Relaxed structures: Fd-3m Ge(111) on I-42d CaGeN2(110)

4 cells of Ge(111) on 2 of CaGeN2(110), with [1-21] along [001]; the film is strained by +2.0% and −3.9% in the plane and +0.7% along its normal. The learned potential PET-MAD placed the film on the substrate, for up to three pairs of terminations. DFT then relaxed up to 6 Å on each side of the interface, with the rest of the substrate held and the rest of the film rigid, and the same atoms of each slab alone.

The interface (Ca20Ge76H4N40), relaxed in r2SCAN+rVV10:
140
Lattice="4.7829 5.2024 0 -5.6585 5.2024 0 0 0 56" pbc="T T F"
N -1.211 5.138 7.097
N 4.01 5.138 7.097
Ca -0.342 2.442 7.223
Ca -0.779 7.644 7.223
Ge -2.823 5.354 7.732
Ge 2.398 5.353 7.732
N -3.797 6.898 7.827
N 1.424 6.898 7.827
N -3.385 4.334 9.128
N 1.835 4.334 9.128
Ca -5.529 5.261 9.324
Ca -0.309 5.261 9.324
Ge 2.38 2.594 9.385
Ge 1.943 7.796 9.385
N -1.043 2.167 9.621
N -1.481 7.369 9.621
N 1.563 2.141 10.986
N 1.125 7.343 10.986
Ge -0.22 2.609 11.256
Ca -2.995 5.225 11.309
Ca 2.226 5.225 11.309
Ge -0.658 7.811 11.256
N -0.801 4.347 11.568
N -1.239 9.55 11.568
N -0.593 1.745 12.879
N -1.031 6.947 12.879
Ge 0 0 13.183
Ca -2.829 2.601 13.183
Ca 2.391 2.601 13.183
Ge -0.438 5.202 13.183
N -3.87 4.758 13.487
N 1.351 4.758 13.487
N -1.26 4.758 14.8
N 3.961 4.758 14.8
Ca -0.219 2.601 15.105
Ge -3.048 5.202 15.105
Ge 2.173 5.202 15.105
Ca -0.657 7.803 15.105
N -3.641 6.947 15.409
N 1.58 6.947 15.409
N -3.422 4.346 16.722
N 1.799 4.346 16.722
Ca 0 0 17.026
Ge -2.829 2.601 17.026
Ge 2.391 2.601 17.026
Ca -0.438 5.202 17.026
N -1.041 2.157 17.331
N -1.479 7.359 17.331
N 1.57 2.157 18.644
N 1.132 7.359 18.644
Ge -0.219 2.601 18.948
Ca -3.048 5.202 18.948
Ca 2.173 5.202 18.948
Ge -0.657 7.803 18.948
N -0.812 4.346 19.252
N -1.249 9.549 19.252
N -0.637 1.737 20.553
N -0.98 6.956 20.572
Ca -2.809 2.668 20.832
Ge -0.005 0.011 20.85
Ge -0.453 5.196 20.894
Ca -3.253 7.756 20.878
N -3.856 4.869 21.088
N 1.303 4.636 21.25
N 3.975 4.698 22.47
N -1.285 4.819 22.522
Ge -3.114 5.208 22.755
Ge 2.224 5.154 22.777
Ca -0.57 7.796 22.797
Ca -0.309 2.59 22.853
N 1.805 6.906 23.013
N -3.613 6.99 23.076
N -3.808 4.173 24.075
Ge -2.895 2.675 24.636
N 1.998 4.274 24.711
Ca -0.369 5.241 24.756
Ge -3.252 7.574 24.773
Ca -1.059 10.068 24.77
N -1.393 7.513 25.036
N -1.069 3.017 25.053
Ge 2.118 4.837 26.668
Ge -1.293 3.291 26.902
Ge -4.176 6.288 26.87
Ge -0.929 7.562 26.884
Ge 1.44 7.135 27.042
Ge -1.259 9.846 27.725
Ge -2.07 5.566 27.762
Ge 0.857 3.124 27.948
Ge 1.62 7.011 29.863
Ge -2.12 5.673 30.206
Ge -1.167 9.721 30.208
Ge 0.689 3.178 30.342
Ge -1.002 1.495 30.988
Ge -3.698 3.941 30.959
Ge 0.137 5.411 31.021
Ge -2.7 7.911 30.984
Ge -0.869 1.454 33.441
Ge -3.698 4.056 33.441
Ge 0.108 5.356 33.441
Ge -2.721 7.957 33.441
Ge -1.461 3.648 34.277
Ge 2.345 4.949 34.277
Ge -4.29 6.25 34.277
Ge -0.484 7.55 34.277
Ge -1.486 3.622 36.729
Ge 2.32 4.923 36.729
Ge -4.315 6.223 36.729
Ge -0.509 7.524 36.729
Ge 0.751 3.215 37.565
Ge -2.078 5.816 37.565
Ge 1.728 7.117 37.565
Ge -1.102 9.718 37.565
Ge 0.726 3.188 40.016
Ge -2.103 5.79 40.016
Ge 1.703 7.09 40.016
Ge -1.127 9.691 40.016
Ge -0.844 1.481 40.853
Ge -3.673 4.082 40.853
Ge 0.133 5.383 40.853
Ge -2.696 7.984 40.853
Ge -0.829 1.492 43.301
Ge -3.658 4.093 43.301
Ge 0.148 5.394 43.301
Ge -2.681 7.995 43.301
Ge -1.417 3.69 44.139
Ge 2.389 4.991 44.139
Ge -4.246 6.292 44.139
Ge -0.44 7.592 44.139
Ge -1.42 3.692 46.584
Ge 2.386 4.992 46.584
Ge -4.249 6.293 46.584
Ge -0.443 7.593 46.584
Ge 0.822 3.289 47.38
Ge -2.008 5.891 47.38
Ge 1.798 7.191 47.38
Ge -1.031 9.792 47.38
H 0.831 3.304 48.922
H -1.998 5.905 48.922
H 1.808 7.205 48.922
H -1.022 9.806 48.922

The strained slab of Fd-3m Ge(111) alone (Ge56H4), relaxed in r2SCAN+rVV10:
60
Lattice="4.7829 5.2024 0 -5.6585 5.2024 0 0 0 35.84" pbc="T T F"
Ge -1.465 3.68 6.68
Ge -0.471 7.567 6.68
Ge 2.366 5.09 7.705
Ge -4.17 6.3 7.706
Ge -1.829 5.819 7.851
Ge 1.691 7.383 7.854
Ge 0.623 3.341 7.961
Ge -0.985 9.62 7.96
Ge -2.167 5.784 10.353
Ge 1.679 7.048 10.354
Ge 0.673 3.182 10.457
Ge -1.152 9.659 10.456
Ge -3.682 4.045 11.239
Ge 0.072 5.392 11.239
Ge -0.89 1.453 11.252
Ge -2.743 7.957 11.252
Ge -0.877 1.468 13.695
Ge -3.706 4.069 13.695
Ge 0.1 5.37 13.695
Ge -2.729 7.971 13.695
Ge -1.469 3.662 14.531
Ge 2.337 4.963 14.531
Ge -4.298 6.263 14.531
Ge -0.492 7.564 14.531
Ge -1.494 3.636 16.983
Ge 2.312 4.936 16.983
Ge -4.324 6.237 16.983
Ge -0.517 7.537 16.983
Ge 0.743 3.229 17.819
Ge -2.087 5.83 17.819
Ge 1.719 7.13 17.819
Ge -1.11 9.731 17.819
Ge 0.717 3.202 20.271
Ge -2.112 5.803 20.271
Ge 1.694 7.104 20.271
Ge -1.135 9.705 20.271
Ge -0.852 1.494 21.107
Ge -3.681 4.096 21.107
Ge 0.125 5.396 21.107
Ge -2.704 7.997 21.107
Ge -0.837 1.506 23.555
Ge -3.666 4.107 23.555
Ge 0.14 5.408 23.555
Ge -2.689 8.009 23.555
Ge -1.425 3.704 24.393
Ge 2.381 5.005 24.393
Ge -4.254 6.305 24.393
Ge -0.448 7.606 24.393
Ge -1.428 3.705 26.838
Ge 2.378 5.006 26.838
Ge -4.257 6.307 26.838
Ge -0.451 7.607 26.838
Ge 0.813 3.303 27.634
Ge -2.016 5.904 27.634
Ge 1.79 7.205 27.634
Ge -1.039 9.806 27.634
H 0.823 3.317 29.175
H -2.007 5.918 29.175
H 1.799 7.219 29.175
H -1.03 9.82 29.175
